Relaxed structures: P63/mmc Hf(10-10) on Fm-3m HfN(100)

2 cells of Hf(10-10) on 3 of HfN(100), with [1-210] along [011]; the film is strained by +0.3% and −4.7% in the plane and +1.5% along its normal. The learned potential PET-MAD placed the film on the substrate, for up to three pairs of terminations. DFT then relaxed up to 6 Å on each side of the interface, with the rest of the substrate held and the rest of the film rigid, and the same atoms of each slab alone.

The interface (Hf38N18), relaxed in r2SCAN+rVV10:
56
Lattice="3.192 0 0 0 9.5759 0 0 0 40.32" pbc="T T F"
N 0.007 0 7.196
N 0.007 3.192 7.196
N 0.007 6.384 7.196
Hf 1.601 1.596 7.397
Hf 1.601 4.788 7.397
Hf 1.601 7.98 7.397
N 1.6 1.595 9.536
N 1.6 4.787 9.536
N 1.6 7.979 9.536
Hf 0.002 3.191 9.557
Hf 0.002 6.383 9.557
Hf 0.002 9.575 9.557
N 0 0 11.809
Hf 1.596 1.596 11.809
N 0 3.192 11.809
Hf 1.596 4.788 11.809
N 0 6.384 11.809
Hf 1.596 7.98 11.809
N 1.597 1.596 13.991
Hf 0.001 3.203 14.062
N 1.597 4.795 14.061
Hf 0.001 6.384 14.066
N 1.597 7.973 14.061
Hf 0.001 9.566 14.062
Hf 1.597 1.596 16.215
N 0.001 3.213 16.312
Hf 1.597 4.825 16.34
Hf 1.597 7.942 16.34
N 0.001 9.555 16.312
N 0.001 6.384 16.435
N 1.598 1.596 18.395
Hf 0.002 0.073 18.519
Hf 0.002 3.119 18.518
N 1.597 4.756 18.597
N 1.597 8.012 18.597
Hf 0.001 6.384 18.863
Hf 1.598 4.289 20.897
Hf 1.597 8.479 20.898
Hf 3.191 1.596 21.721
Hf 0.002 6.384 22.113
Hf 0.008 3.971 23.779
Hf 0.008 8.796 23.779
Hf 1.603 1.596 24.693
Hf 1.604 6.383 24.82
Hf 1.605 3.99 26.588
Hf 1.605 8.778 26.588
Hf 0.01 1.596 27.549
Hf 0.01 6.384 27.549
Hf 3.189 3.993 29.357
Hf 3.189 8.781 29.357
Hf 1.592 1.6 30.376
Hf 1.592 6.388 30.376
Hf 1.586 3.994 32.145
Hf 1.586 8.782 32.145
Hf 3.18 1.603 33.137
Hf 3.18 6.391 33.137

The strained slab of P63/mmc Hf(10-10) alone (Hf20), relaxed in r2SCAN+rVV10:
20
Lattice="3.192 0 0 0 9.5759 0 0 0 25.6" pbc="T T F"
Hf 1.626 3.982 6.729
Hf 1.626 8.77 6.729
Hf 0.029 1.588 7.686
Hf 0.029 6.376 7.686
Hf 0.034 3.982 9.518
Hf 0.034 8.77 9.518
Hf 1.629 1.588 10.499
Hf 1.629 6.376 10.499
Hf 1.631 3.982 12.327
Hf 1.631 8.77 12.327
Hf 0.036 1.588 13.287
Hf 0.036 6.376 13.287
Hf 0.023 3.986 15.095
Hf 0.023 8.774 15.095
Hf 1.618 1.592 16.114
Hf 1.618 6.38 16.114
Hf 1.613 3.987 17.884
Hf 1.613 8.775 17.884
Hf 0.015 1.595 18.875
Hf 0.015 6.383 18.875
